Relaxed crystal structures

Ca2Sc2Pb2O (I4/mmm), relaxed in r2SCAN:
{"group": "I4/mmm", "cell": {"a": 4.476, "c": 16.405}, "sites": [["Ca", "4e", 0, 0, 0.1674], ["Sc", "4c", 0, 0.5, 0], ["Pb", "4e", 0, 0, 0.37], ["O", "2a", 0, 0, 0]]}

PbSc2Te4 (P2/m), relaxed in r2SCAN:
{"group": "P2/m", "cell": {"a": 7.244, "b": 4.243, "c": 7.844, "beta": 107.17}, "sites": [["Pb", "1a", 0, 0, 0], ["Sc", "1f", 0, 0.5, 0.5], ["Sc", "1g", 0.5, 0, 0.5], ["Te", "2m", 0.2416, 0, 0.7192], ["Te", "2n", 0.2659, 0.5, 0.2745]]}
